Relaxed point defects in YNbO4 (C2/c)

Each is one defect in a periodic cell, named by the atoms that it adds and removes. Nearby atoms may have rearranged, and its site needn't be the most stable one. Unless it was free, the lattice is the bulk crystal's, which may come from another functional.

O in place of one Y atom (Nb10O41Y9, charge -2, atomic moments summing to 0.9 μB), loosely relaxed in r2SCAN:
60
Lattice="7.2411 5.4922 3.7761 7.2411 -5.4922 3.7761 3.2286 5.4922 -7.6013" pbc="T T T"
O 4.208 5.151 -6.491
O 5.73 3.181 -5.124
O 6.176 5.907 -4.922
Y 7.8 4.157 -4.841
Nb 4.291 4.35 -4.75
O 2.874 3.129 -4.457
O 7.522 2.141 -3.704
O 11.075 7.842 -3.213
O 11.468 5.178 -3.131
O 4.66 5.068 -2.999
Nb 5.995 0.883 -2.854
Nb 9.66 6.664 -2.876
O 11.778 2.478 -2.718
O 7.783 5.035 -2.674
O 4.782 2.263 -2.527
O 8.205 7.777 -2.472
O 7.637 2.22 -2.366
Y 11.493 3.992 -1.075
O 9.878 5.798 -1.142
Y 8.016 -1.384 -0.965
O 6.227 0.238 -1.031
Y 4.43 4.086 -0.968
Nb 14.988 4.324 -1.047
O 2.551 0.358 -0.857
O 9.443 3.148 -0.896
Nb 8.006 4.3 -0.879
O 13.012 5.78 -0.93
O 9.687 0.242 -0.68
O 13.583 3.119 -0.686
O 6.074 5.875 -0.736
O 6.492 3.243 -0.475
O 4.139 2.29 0.551
O 11.345 2.318 0.644
O 14.973 5.067 0.743
O 4.573 -0.376 0.781
O 8.215 5.216 0.814
Nb 2.607 1.207 0.918
Nb 9.773 1.301 0.883
Y 13.376 1.387 0.94
Y 9.839 6.916 0.899
Y 6.203 1.43 0.957
O 7.823 -0.328 1.094
O 11.56 5.112 1.06
O 8.258 2.328 1.364
O 9.621 -2.297 2.373
O 13.127 3.134 2.529
O 10.048 0.387 2.567
O 5.96 3.147 2.563
Nb 8.098 -1.244 2.763
O 6.617 -2.308 2.921
Y 8.042 4.161 2.86
Nb 11.664 4.248 2.859
O 6.11 0.395 2.995
O 10.15 3.177 3.096
O 15.02 2.349 4.355
Nb 13.511 1.269 4.746
Y 9.922 1.413 4.66
O 11.453 -0.376 4.818
O 11.982 2.357 4.948
O 13.562 0.261 6.344

O in place of one Y atom (Nb10O41Y9, charge -4, atomic moments summing to 0.9 μB), loosely relaxed in r2SCAN:
60
Lattice="7.2411 5.4922 3.7761 7.2411 -5.4922 3.7761 3.2286 5.4922 -7.6013" pbc="T T T"
O 4.194 5.056 -6.49
O 5.717 3.11 -5.105
O 6.169 5.853 -4.919
Y 7.843 3.962 -4.691
Nb 4.315 4.305 -4.725
O 2.891 3.123 -4.432
O 11.017 7.695 -3.238
O 7.477 2.349 -3.137
O 11.568 5.108 -3.139
O 4.675 5.049 -2.986
Nb 6.18 1.109 -2.874
Nb 9.627 6.469 -2.879
O 9.244 4.273 -2.773
O 11.753 2.411 -2.645
O 7.452 5.136 -2.607
O 4.69 2.233 -2.464
O 8.242 7.71 -2.517
O 6.334 0.315 -1.092
O 9.952 5.811 -1.053
Y 8.054 -1.417 -1.024
Y 11.454 3.978 -1.03
Y 4.433 4.063 -0.975
Nb 14.955 4.285 -1.047
Nb 8.065 4.181 -0.938
O 13.051 5.821 -0.855
O 2.458 0.329 -0.839
O 9.707 0.211 -0.67
O 9.44 2.937 -0.673
O 13.532 3.104 -0.651
O 6.522 3.18 -0.566
O 4.106 2.231 0.535
O 11.352 2.308 0.725
O 15.053 5.04 0.711
O 4.578 -0.438 0.762
O 8.226 5.081 0.756
Nb 2.581 1.146 0.939
Nb 9.734 1.315 0.856
Y 6.161 1.363 0.919
Y 9.88 6.857 0.922
O 7.846 -0.378 1.04
Y 13.345 1.42 0.974
O 11.471 5.057 1.1
O 8.174 2.223 1.457
O 9.593 -2.301 2.383
O 10.038 0.377 2.54
O 5.907 3.108 2.496
O 6.697 -2.476 2.612
O 13.164 3.147 2.569
Nb 8.088 -1.257 2.725
Y 7.996 4.072 2.847
Nb 11.639 4.22 2.825
O 6.109 0.306 2.907
O 13.168 0.413 3.113
O 10.12 3.146 3.109
O 15.107 2.246 4.2
Y 9.897 1.367 4.655
O 11.313 -0.484 4.826
Nb 13.542 1.327 4.758
O 11.927 2.287 4.991
O 13.575 0.193 6.263

O in place of one Y atom (Nb10O41Y9, charge +2, atomic moments summing to 0.9 μB), loosely relaxed in r2SCAN:
60
Lattice="7.2411 5.4922 3.7761 7.2411 -5.4922 3.7761 3.2286 5.4922 -7.6013" pbc="T T T"
O 4.294 5.04 -6.42
O 6.173 5.849 -4.928
O 5.872 3.037 -4.843
Y 7.839 4.149 -4.823
Nb 4.379 4.2 -4.716
O 2.802 3.218 -4.42
O 11.439 5.134 -3.114
O 11.066 7.829 -3.109
Nb 5.817 0.841 -2.856
Nb 9.618 6.66 -2.906
O 11.717 2.415 -2.773
O 7.674 5.158 -2.779
O 8.173 7.814 -2.569
O 4.692 2.302 -2.532
O 8.741 2.15 -2.299
O 9.685 1.147 -2.193
O 9.205 3.219 -1.497
Y 7.894 -1.446 -1.052
O 6.221 0.291 -1.061
Y 11.452 4.017 -1.112
O 9.724 5.747 -1.149
O 9.479 0.444 -0.966
Y 4.382 4.077 -0.975
Nb 14.975 4.341 -1.039
Nb 7.725 4.613 -0.904
O 12.972 5.774 -0.94
O 2.59 0.31 -0.83
O 13.533 3.141 -0.754
O 6.111 5.867 -0.772
O 6.537 3.196 -0.704
O 11.137 2.313 0.42
O 4.133 2.304 0.565
O 11.645 -0.325 0.733
O 14.875 5.223 0.692
O 4.592 -0.353 0.803
Y 13.286 1.45 0.844
Nb 2.669 1.154 0.929
Y 6.23 1.467 0.915
O 8.148 5.228 0.861
Y 9.744 6.958 0.91
O 8.068 -0.268 1.002
Nb 9.719 1.239 1.026
O 11.497 5.119 1.044
O 8.302 2.399 1.263
O 13.013 3.162 2.401
O 9.559 -2.317 2.453
O 5.961 3.171 2.533
O 10.048 0.393 2.687
O 6.609 -2.335 2.813
Nb 8.059 -1.214 2.754
O 6.236 0.363 2.931
Y 8.005 4.154 2.901
Nb 11.574 4.248 2.908
O 10.11 3.119 3.069
O 14.936 2.348 4.293
Y 9.916 1.411 4.721
O 11.566 -0.313 4.832
Nb 13.458 1.295 4.85
O 11.95 2.412 4.916
O 13.569 0.324 6.444

O in place of one Nb atom (Nb9O41Y10, charge +1, atomic moments summing to 1.7 μB), loosely relaxed in r2SCAN:
60
Lattice="7.2411 5.4922 3.7761 7.2411 -5.4922 3.7761 3.2286 5.4922 -7.6013" pbc="T T T"
O 3.997 5.119 -6.502
O 5.648 3.137 -5.091
O 6.125 5.813 -4.976
Y 7.783 4.078 -4.893
Nb 4.237 4.341 -4.737
O 2.803 3.21 -4.328
O 10.76 7.899 -3.056
O 7.548 2.455 -3.044
Y 9.672 1.378 -2.906
O 7.638 5.124 -2.908
O 11.547 5.112 -2.892
Nb 6.099 1.227 -2.821
O 9.63 7.16 -2.827
Y 2.573 1.566 -2.723
O 8.508 7.908 -2.66
O 11.741 2.324 -2.511
O 4.656 2.369 -2.479
O 9.465 3.086 -1.374
Nb 7.914 4.123 -1.348
O 6.378 0.357 -1.145
Nb 15.027 4.319 -1.01
Y 7.983 -1.356 -0.914
Y 11.488 4.042 -0.894
Y 4.357 4.144 -0.93
O 2.365 0.369 -0.82
O 9.589 0.364 -0.775
O 6.063 5.833 -0.839
O 13.106 5.855 -0.747
O 6.437 3.203 -0.622
O 13.608 3.164 -0.575
O 9.268 5.592 -0.627
O 8.384 5.09 0.486
O 4.119 2.357 0.611
O 4.553 -0.332 0.651
O 11.239 2.375 0.708
O 15.299 5.191 0.694
O 11.692 -0.291 0.77
Nb 2.687 1.177 0.902
Y 13.364 1.368 0.874
Y 6.218 1.485 0.864
Nb 9.769 1.204 0.971
O 7.872 -0.335 1.148
O 11.429 5.173 1.15
O 8.322 2.358 1.243
O 6.001 3.202 2.424
O 9.515 -2.255 2.534
O 13.171 3.138 2.465
O 6.367 0.175 2.712
O 9.954 0.387 2.709
Y 8.067 4.091 2.783
Nb 11.621 4.186 2.784
Nb 8.024 -1.15 2.992
O 6.628 -2.393 3.179
O 10.085 3.154 3.202
O 14.95 2.328 4.342
Nb 13.45 1.256 4.613
Y 9.847 1.374 4.775
O 11.529 -0.288 4.893
O 11.976 2.367 4.962
O 13.796 0.333 6.268

O in place of one Nb atom (Nb9O41Y10, charge +3), loosely relaxed in r2SCAN:
60
Lattice="7.2411 5.4922 3.7761 7.2411 -5.4922 3.7761 3.2286 5.4922 -7.6013" pbc="T T T"
O 3.944 5.157 -6.477
O 5.627 3.153 -5.154
O 6.074 5.851 -5.006
Y 7.752 4.067 -4.912
Nb 4.234 4.35 -4.741
O 2.78 3.182 -4.434
O 10.714 7.831 -3.051
O 7.521 2.469 -3.02
Y 9.619 1.37 -2.869
O 7.696 5.145 -2.948
O 9.638 7.106 -2.877
Nb 6.09 1.219 -2.797
Y 2.599 1.561 -2.752
O 11.553 5.142 -2.8
O 11.718 2.468 -2.724
O 8.573 7.832 -2.723
O 4.667 2.403 -2.529
Nb 7.935 4.121 -1.377
O 9.477 3.062 -1.342
O 6.394 0.375 -1.104
Y 4.387 4.165 -0.962
Nb 15.008 4.357 -1.006
Y 7.938 -1.349 -0.885
O 6.106 5.844 -0.853
O 2.371 0.374 -0.818
Y 11.491 4.067 -0.837
O 13.175 5.854 -0.744
O 9.477 0.337 -0.623
O 6.447 3.236 -0.615
O 13.619 3.156 -0.597
O 9.325 5.561 -0.645
O 8.448 5.07 0.461
O 4.1 2.399 0.599
O 4.54 -0.296 0.669
O 11.273 2.409 0.726
O 15.295 5.154 0.738
O 11.696 -0.271 0.754
Y 6.169 1.559 0.833
Nb 2.679 1.217 0.874
Y 13.359 1.36 0.862
Nb 9.797 1.281 1.028
O 11.473 5.202 1.178
O 8.275 2.326 1.301
O 7.548 -0.42 1.406
O 9.564 -2.254 2.468
O 6.665 0.063 2.506
O 5.986 3.18 2.513
O 13.182 3.151 2.457
O 9.912 0.352 2.701
Y 8.074 4.138 2.747
Nb 11.63 4.193 2.81
O 6.534 -2.437 3.2
Nb 8.075 -1.375 3.233
O 10.08 3.148 3.161
O 14.97 2.33 4.34
Nb 13.456 1.271 4.605
Y 9.9 1.359 4.761
O 11.562 -0.272 4.872
O 11.986 2.406 4.899
O 13.767 0.332 6.263

O in place of one Nb atom (Nb9O41Y10, charge -1, atomic moments summing to 1.7 μB), loosely relaxed in r2SCAN:
60
Lattice="7.2411 5.4922 3.7761 7.2411 -5.4922 3.7761 3.2286 5.4922 -7.6013" pbc="T T T"
O 4.032 5.112 -6.543
O 5.642 3.141 -5.137
O 6.134 5.804 -4.963
Y 7.834 4.082 -4.805
Nb 4.244 4.342 -4.767
O 2.82 3.197 -4.361
O 7.527 2.304 -3.236
O 10.767 7.896 -3.106
O 11.606 5.095 -2.95
Y 9.645 1.388 -2.904
O 9.637 7.145 -2.879
Nb 6.093 1.178 -2.824
O 7.563 5.065 -2.763
O 8.501 7.895 -2.694
O 4.646 2.328 -2.487
O 11.73 2.292 -2.473
O 9.371 3.101 -1.37
O 6.401 0.354 -1.113
Nb 7.948 4.291 -1.086
Nb 15.036 4.296 -1.002
Y 8.016 -1.355 -0.937
O 9.691 0.36 -0.858
Y 11.452 4.048 -0.931
Y 4.34 4.083 -0.939
O 9.647 5.659 -0.856
O 2.387 0.382 -0.827
O 13.084 5.81 -0.765
O 13.612 3.135 -0.594
O 6.477 3.196 -0.621
O 4.14 2.309 0.607
O 4.547 -0.368 0.666
O 11.245 2.346 0.66
O 15.261 5.132 0.732
O 8.122 5.179 0.71
O 11.696 -0.328 0.765
Nb 2.681 1.171 0.904
Nb 9.771 1.153 0.945
Y 6.267 1.379 0.934
Y 13.351 1.353 0.88
O 8.112 -0.301 1.025
Y 9.771 7.021 1.006
O 8.355 2.348 1.249
O 11.447 5.134 1.171
O 13.189 3.143 2.428
O 6.005 3.183 2.401
O 9.478 -2.24 2.5
O 6.29 0.085 2.723
O 10.03 0.416 2.705
Y 8.058 4.122 2.736
Nb 11.632 4.161 2.802
Nb 7.941 -1.063 2.914
O 13.22 0.377 2.966
O 6.668 -2.44 3.153
O 10.082 3.154 3.202
O 14.926 2.364 4.329
Nb 13.489 1.215 4.663
Y 9.882 1.361 4.777
O 11.524 -0.333 4.895
O 12.01 2.351 4.96
O 13.666 0.332 6.387

O in place of one Nb atom (Nb9O41Y10, charge -3), loosely relaxed in r2SCAN:
60
Lattice="7.2411 5.4922 3.7761 7.2411 -5.4922 3.7761 3.2286 5.4922 -7.6013" pbc="T T T"
O 4.089 5.197 -6.538
O 5.699 3.173 -5.116
O 6.204 5.862 -4.981
Y 7.854 4.096 -4.789
Nb 4.182 4.24 -4.835
O 2.757 3.165 -4.293
O 7.52 2.32 -3.246
O 4.469 5.104 -3.094
O 11.678 5.101 -3.017
O 10.86 8.144 -2.973
Y 9.626 1.391 -2.881
Nb 6.103 1.18 -2.833
O 9.642 7.321 -2.829
O 8.404 8.127 -2.754
O 7.569 5.09 -2.742
O 4.622 2.284 -2.496
O 11.734 2.322 -2.507
O 9.357 3.045 -1.351
O 6.362 0.35 -1.091
Y 7.979 -1.403 -0.952
Y 4.389 4.052 -0.973
Y 11.402 4.093 -0.972
Nb 8.057 4.384 -1.045
O 9.674 0.309 -0.89
Nb 15.068 4.245 -0.935
O 2.42 0.352 -0.848
O 9.704 5.532 -0.824
O 13.057 5.859 -0.785
O 6.534 3.224 -0.63
O 13.563 3.17 -0.637
O 4.161 2.289 0.562
O 11.256 2.304 0.598
O 4.548 -0.38 0.683
Y 13.38 1.382 0.85
O 7.864 5.165 0.825
O 15.163 5.191 0.772
Nb 9.799 1.113 0.917
Nb 2.68 1.184 0.895
Y 6.291 1.405 0.924
Y 9.728 6.896 0.915
O 8.158 -0.327 1.015
O 11.475 5.112 1.151
O 8.397 2.321 1.271
O 13.152 3.146 2.421
O 6.026 3.158 2.373
O 9.485 -2.269 2.477
O 6.317 0.049 2.667
O 10.12 0.415 2.678
Y 8.043 4.093 2.791
Nb 11.632 4.189 2.807
Nb 7.967 -1.1 2.887
O 13.138 0.418 2.936
O 6.67 -2.44 3.203
O 10.109 3.148 3.196
O 14.864 2.32 4.348
Nb 13.461 1.113 4.695
Y 9.883 1.388 4.767
O 11.56 -0.39 4.928
O 12.007 2.303 5.024
O 13.59 0.308 6.504

O in place of one Nb atom (Nb9O41Y10, charge -5), loosely relaxed in r2SCAN:
60
Lattice="7.2411 5.4922 3.7761 7.2411 -5.4922 3.7761 3.2286 5.4922 -7.6013" pbc="T T T"
O 4.12 5.292 -6.538
Nb 4.162 4.04 -5.032
O 6.265 5.925 -4.983
O 5.843 3.206 -4.846
Y 7.914 4.128 -4.745
O 2.688 3.113 -4.33
O 8.642 8.087 -3.529
O 7.602 2.28 -3.201
O 4.366 5.05 -3.139
O 11.743 5.12 -2.988
Nb 6.112 1.225 -2.858
Y 9.647 1.396 -2.852
O 7.518 5.033 -2.75
O 11.335 8.243 -2.83
O 4.599 2.269 -2.466
O 11.739 2.363 -2.518
O 7.888 7.82 -2.298
O 9.369 3.093 -1.351
O 6.298 0.349 -1.102
Y 4.406 4.064 -0.992
Y 11.405 4.131 -0.982
Nb 8.059 4.426 -1.04
Y 7.894 -1.429 -0.934
O 9.591 0.251 -0.935
Nb 15.131 4.156 -0.899
O 9.699 5.609 -0.912
O 2.511 0.357 -0.82
O 13.042 5.925 -0.789
O 6.578 3.192 -0.673
O 13.499 3.23 -0.664
O 11.218 2.273 0.515
O 4.195 2.32 0.573
O 4.612 -0.339 0.767
Y 13.273 1.346 0.841
O 15.139 5.144 0.789
Nb 9.851 1.002 0.871
Nb 2.707 1.236 0.927
Y 6.351 1.428 0.937
O 7.938 5.173 0.853
Y 9.692 6.888 0.901
O 8.135 -0.359 1.026
O 11.443 5.134 1.09
O 8.482 2.257 1.29
O 6.188 3.281 2.123
O 9.492 -2.283 2.483
O 13.005 3.146 2.53
O 10.121 0.391 2.695
O 6.396 0.121 2.752
Nb 11.626 4.333 2.823
Nb 8.011 -1.067 2.923
O 13.181 0.379 2.943
Y 8.108 4.03 2.878
O 10.209 3.17 3.173
O 6.7 -2.391 3.254
O 14.808 2.3 4.413
Nb 13.432 1.047 4.745
Y 9.905 1.466 4.79
O 11.632 -0.411 4.921
O 12.036 2.278 5.128
O 13.629 0.295 6.561

O in place of one Nb atom (Nb9O41Y10, charge +4, atomic moments summing to 2.6 μB), loosely relaxed in r2SCAN:
60
Lattice="7.2411 5.4922 3.7761 7.2411 -5.4922 3.7761 3.2286 5.4922 -7.6013" pbc="T T T"
O 3.929 5.194 -6.435
O 5.608 3.153 -5.125
O 6.075 5.852 -5.01
Y 7.66 4.033 -4.935
Nb 4.218 4.36 -4.702
O 2.8 3.205 -4.345
O 10.739 7.864 -3.079
O 7.527 2.489 -2.993
O 7.705 5.141 -3.007
Y 9.621 1.384 -2.872
O 9.625 7.126 -2.871
Nb 6.082 1.182 -2.787
O 11.714 2.489 -2.754
Y 2.628 1.596 -2.711
O 11.537 5.142 -2.742
O 8.509 7.862 -2.67
O 4.689 2.39 -2.508
Nb 7.875 4.026 -1.504
O 9.508 3.119 -1.347
O 6.411 0.326 -1.11
Y 8.002 -1.42 -1.023
Y 4.385 4.199 -0.961
Nb 15.025 4.361 -1.046
O 2.357 0.328 -0.812
Y 11.585 4.032 -0.814
O 6.223 5.806 -0.823
O 6.411 3.204 -0.668
O 13.168 5.853 -0.739
O 9.443 0.355 -0.594
O 13.637 3.154 -0.624
O 9.226 5.597 -0.649
O 8.525 5.042 0.371
O 4.081 2.389 0.584
O 4.541 -0.29 0.675
O 11.316 2.418 0.739
O 15.312 5.195 0.688
O 11.72 -0.245 0.783
Y 6.142 1.595 0.79
Nb 2.689 1.182 0.865
Y 13.426 1.378 0.863
Nb 9.821 1.318 1.026
O 11.471 5.204 1.176
O 8.272 2.347 1.253
O 7.492 -0.443 1.486
O 5.972 3.205 2.421
O 9.601 -2.285 2.519
O 6.78 0.103 2.506
O 13.18 3.122 2.496
O 9.795 0.318 2.675
Nb 11.629 4.166 2.813
Y 8.012 4.072 2.876
O 10.077 3.124 3.129
O 6.505 -2.376 3.202
Nb 8.137 -1.467 3.358
O 14.98 2.346 4.378
Nb 13.432 1.316 4.603
O 11.536 -0.243 4.845
Y 9.829 1.379 4.764
O 11.939 2.418 4.889
O 13.807 0.354 6.226

O in place of one Nb atom (Nb9O41Y10, charge +2, atomic moments summing to 0.9 μB), loosely relaxed in r2SCAN:
60
Lattice="7.2411 5.4922 3.7761 7.2411 -5.4922 3.7761 3.2286 5.4922 -7.6013" pbc="T T T"
O 3.957 5.175 -6.457
O 5.654 3.168 -5.126
O 6.11 5.87 -5.01
Y 7.761 4.073 -4.916
Nb 4.236 4.341 -4.725
O 2.801 3.201 -4.348
O 10.749 7.898 -3.074
O 7.534 2.468 -3.021
O 7.702 5.14 -2.952
Y 9.621 1.362 -2.871
O 9.628 7.149 -2.868
Nb 6.105 1.215 -2.796
O 11.54 5.142 -2.797
Y 2.592 1.549 -2.742
O 11.707 2.469 -2.725
O 8.508 7.896 -2.678
O 4.67 2.381 -2.5
Nb 7.933 4.124 -1.377
O 9.48 3.066 -1.349
O 6.405 0.354 -1.112
Y 4.386 4.173 -0.962
Nb 15.01 4.343 -1.023
Y 7.969 -1.399 -0.934
O 6.104 5.842 -0.855
O 2.362 0.356 -0.811
Y 11.484 4.072 -0.835
O 13.135 5.87 -0.739
O 9.474 0.333 -0.639
O 6.449 3.23 -0.629
O 13.593 3.168 -0.622
O 9.3 5.569 -0.637
O 8.425 5.053 0.474
O 4.099 2.38 0.576
O 4.55 -0.302 0.666
O 11.28 2.395 0.715
O 15.284 5.174 0.712
O 11.719 -0.269 0.755
Y 6.177 1.549 0.82
Nb 2.665 1.215 0.874
Y 13.408 1.378 0.858
Nb 9.808 1.261 1.019
O 11.46 5.193 1.183
O 8.292 2.317 1.279
O 7.58 -0.439 1.384
O 5.972 3.2 2.424
O 9.563 -2.26 2.481
O 6.701 0.074 2.493
O 13.179 3.142 2.458
O 9.911 0.352 2.705
Y 8.046 4.093 2.789
Nb 11.63 4.184 2.812
O 6.534 -2.429 3.204
Nb 8.079 -1.367 3.23
O 10.081 3.143 3.165
O 14.959 2.317 4.354
Nb 13.445 1.254 4.61
Y 9.849 1.379 4.768
O 11.536 -0.269 4.872
O 11.977 2.394 4.913
O 13.774 0.331 6.273

O in place of one Nb atom (Nb9O41Y10, charge -2, atomic moments summing to 0.9 μB), loosely relaxed in r2SCAN:
60
Lattice="7.2411 5.4922 3.7761 7.2411 -5.4922 3.7761 3.2286 5.4922 -7.6013" pbc="T T T"
O 4.029 5.116 -6.538
O 5.642 3.147 -5.156
O 6.146 5.816 -4.98
Y 7.846 4.089 -4.799
Nb 4.235 4.331 -4.768
O 2.813 3.184 -4.36
O 7.522 2.292 -3.271
O 10.747 7.873 -3.088
O 11.671 5.082 -3.003
O 4.483 5.155 -3.032
Y 9.625 1.394 -2.879
O 9.626 7.119 -2.88
Nb 6.105 1.172 -2.815
O 7.579 5.081 -2.756
O 8.502 7.872 -2.667
O 4.638 2.302 -2.509
O 11.729 2.293 -2.485
O 9.351 3.057 -1.332
O 6.406 0.37 -1.088
Y 4.392 4.066 -0.967
Y 11.406 4.089 -0.959
Nb 15.021 4.328 -0.992
Nb 8.052 4.403 -1.045
Y 8.013 -1.363 -0.919
O 9.705 0.346 -0.851
O 9.718 5.572 -0.853
O 2.376 0.374 -0.845
O 13.106 5.816 -0.778
O 13.611 3.148 -0.604
O 6.532 3.245 -0.62
O 4.144 2.303 0.579
O 4.54 -0.362 0.662
O 11.253 2.352 0.653
O 15.222 5.115 0.78
O 7.894 5.206 0.824
Nb 2.677 1.174 0.882
Nb 9.777 1.171 0.942
Y 6.278 1.417 0.929
Y 13.363 1.368 0.862
Y 9.746 6.91 0.915
O 8.131 -0.285 1.02
O 11.482 5.129 1.182
O 8.36 2.359 1.285
O 5.973 3.181 2.426
O 13.198 3.161 2.412
O 9.493 -2.245 2.464
O 6.304 0.077 2.696
O 10.082 0.429 2.679
Y 8.014 4.13 2.762
Nb 11.635 4.154 2.81
Nb 7.971 -1.089 2.888
O 13.187 0.427 2.941
O 6.673 -2.436 3.176
O 10.071 3.163 3.206
O 14.904 2.361 4.339
Nb 13.487 1.171 4.678
Y 9.902 1.367 4.758
O 11.541 -0.339 4.874
O 12.011 2.35 4.968
O 13.561 0.344 6.471

O in place of one Nb atom (Nb9O41Y10, charge -4, atomic moments summing to 0.9 μB), loosely relaxed in r2SCAN:
60
Lattice="7.2411 5.4922 3.7761 7.2411 -5.4922 3.7761 3.2286 5.4922 -7.6013" pbc="T T T"
O 4.113 5.314 -6.574
Nb 4.201 4.098 -5.039
O 6.225 5.859 -5.026
O 5.83 3.167 -4.874
Y 7.919 4.124 -4.766
O 2.735 3.162 -4.325
O 7.604 2.233 -3.214
O 4.384 5.092 -3.154
O 8.316 7.575 -3.209
O 11.737 5.139 -2.982
Nb 6.096 1.215 -2.86
Y 9.665 1.403 -2.879
O 11.285 8.273 -2.875
O 7.486 4.957 -2.747
O 4.612 2.291 -2.486
O 11.757 2.373 -2.518
O 8.001 7.473 -1.9
O 9.377 3.067 -1.334
O 6.362 0.378 -1.128
Y 4.389 4.087 -1.034
Y 11.421 4.125 -0.988
Nb 15.062 4.279 -1.016
Nb 8.068 4.399 -1.038
Y 7.953 -1.389 -0.905
O 9.607 0.297 -0.929
O 9.715 5.583 -0.902
O 2.525 0.37 -0.844
O 13.148 5.855 -0.804
O 13.58 3.177 -0.674
O 6.552 3.232 -0.608
O 11.247 2.307 0.537
O 4.196 2.347 0.577
O 4.655 -0.329 0.725
Y 13.294 1.297 0.825
O 15.255 5.012 0.767
O 7.912 5.203 0.832
Nb 9.837 1.076 0.861
Nb 2.711 1.24 0.898
Y 6.34 1.439 0.935
Y 9.699 6.906 0.89
O 8.107 -0.304 1.014
O 11.492 5.169 1.078
O 8.448 2.317 1.284
O 6.067 3.197 2.381
O 13.097 3.199 2.419
O 9.491 -2.254 2.474
O 10.074 0.418 2.667
O 6.385 0.157 2.77
Nb 11.665 4.324 2.794
Nb 8.011 -1.027 2.92
O 13.117 0.417 2.937
Y 8.098 4.067 2.86
O 10.219 3.197 3.136
O 6.705 -2.364 3.245
O 14.831 2.362 4.425
Nb 13.444 1.122 4.694
Y 9.865 1.503 4.766
O 11.586 -0.347 4.877
O 12.025 2.337 5.063
O 13.589 0.337 6.495

Y in place of one O atom (Nb10O39Y11, charge +1, atomic moments summing to 1.8 μB), loosely relaxed in r2SCAN:
60
Lattice="7.2411 5.4922 3.7761 7.2411 -5.4922 3.7761 3.2286 5.4922 -7.6013" pbc="T T T"
O 4.028 5.112 -6.527
O 5.654 3.207 -5.121
Nb 4.181 4.341 -4.764
O 6.086 5.81 -4.846
Y 7.698 4.098 -4.724
O 2.745 3.154 -4.471
O 7.409 2.295 -3.275
O 11.151 7.683 -3.208
Nb 6.03 1.072 -3.039
Nb 9.612 6.693 -2.928
Y 9.569 1.411 -2.834
O 7.74 5.232 -2.756
O 8.172 7.903 -2.657
O 4.662 2.343 -2.629
O 11.632 2.288 -2.446
O 9.255 3.156 -1.326
O 6.168 0.394 -1.184
Y 4.605 4.049 -1.161
O 9.848 5.819 -1.208
O 12.913 5.763 -1.069
Y 7.926 -1.368 -1.042
Nb 7.932 4.436 -0.992
Nb 15.197 4.237 -0.933
O 2.508 0.349 -0.84
O 9.664 0.326 -0.826
O 6.143 5.915 -0.827
O 13.474 3.215 -0.694
Y 11.222 3.933 -0.683
O 6.559 3.22 -0.596
O 4.14 2.386 0.583
O 11.154 2.282 0.726
O 4.606 -0.28 0.835
O 11.637 -0.312 0.769
O 8.17 5.249 0.767
O 15.069 5.223 0.765
O 7.685 -3.004 0.866
O 7.908 -0.226 0.887
Y 6.26 1.459 0.873
Y 13.301 1.504 0.868
Nb 9.718 1.049 1.034
Nb 2.679 1.051 0.961
Y 9.796 6.995 0.965
O 11.404 5.2 1.085
O 8.397 2.337 1.3
Nb 7.801 -1.363 2.507
O 6.12 3.029 2.511
O 13.098 3.218 2.489
O 9.592 -2.259 2.559
O 9.928 0.293 2.831
Y 8.149 4.071 2.801
Nb 11.691 4.408 2.853
O 6.405 0.225 2.971
O 10.234 3.256 3.181
O 6.455 -2.395 3.26
Y 9.823 -1.514 4.707
Y 10.083 1.644 4.701
O 11.751 -0.294 4.843
Nb 13.503 1.154 4.757
O 12.122 2.4 5.034
O 13.685 0.281 6.485

Y in place of one O atom (Nb10O39Y11, charge +3), loosely relaxed in r2SCAN:
60
Lattice="7.2411 5.4922 3.7761 7.2411 -5.4922 3.7761 3.2286 5.4922 -7.6013" pbc="T T T"
O 4.084 5.145 -6.522
O 5.675 3.233 -5.085
O 6.086 5.806 -4.844
Y 7.753 4.098 -4.685
Nb 4.17 4.334 -4.744
O 2.741 3.138 -4.501
O 7.45 2.28 -3.268
O 11.147 7.745 -3.214
Nb 6.03 1.105 -3.044
Y 9.591 1.4 -2.858
Nb 9.601 6.747 -2.949
O 7.701 5.225 -2.731
O 8.133 7.921 -2.685
O 4.671 2.352 -2.644
O 11.747 2.305 -2.499
O 9.294 3.134 -1.33
O 9.93 5.779 -1.326
O 6.191 0.395 -1.212
Y 7.932 -1.364 -1.088
Y 4.603 4.043 -1.148
O 12.889 5.786 -1.074
Nb 15.134 4.2 -0.965
Nb 7.943 4.383 -1.005
O 2.519 0.342 -0.812
O 9.678 0.328 -0.839
O 6.106 5.902 -0.799
O 13.448 3.263 -0.672
O 6.54 3.198 -0.59
Y 11.22 3.908 -0.588
O 4.001 2.424 0.695
O 8.225 5.246 0.713
O 15.126 5.191 0.688
O 11.594 -0.321 0.795
O 4.581 -0.236 0.849
O 7.882 -0.224 0.838
O 11.141 2.251 0.774
O 7.706 -2.993 0.88
Y 6.271 1.446 0.879
Y 13.283 1.473 0.915
Y 9.815 6.984 0.934
Nb 2.684 1.011 0.977
Nb 9.679 1.026 1.039
O 11.4 5.212 1.109
O 8.381 2.338 1.289
Nb 7.881 -1.417 2.418
O 9.651 -2.282 2.523
O 6.075 3.02 2.544
O 13.104 3.212 2.509
Y 8.152 4.071 2.781
O 9.731 0.251 2.884
Nb 11.71 4.408 2.86
O 6.444 0.216 3.009
O 10.246 3.27 3.173
O 6.538 -2.37 3.293
Y 9.702 -1.381 4.68
Y 10.07 1.721 4.721
Nb 13.514 1.162 4.752
O 11.715 -0.338 4.859
O 12.142 2.396 5.061
O 13.697 0.251 6.449
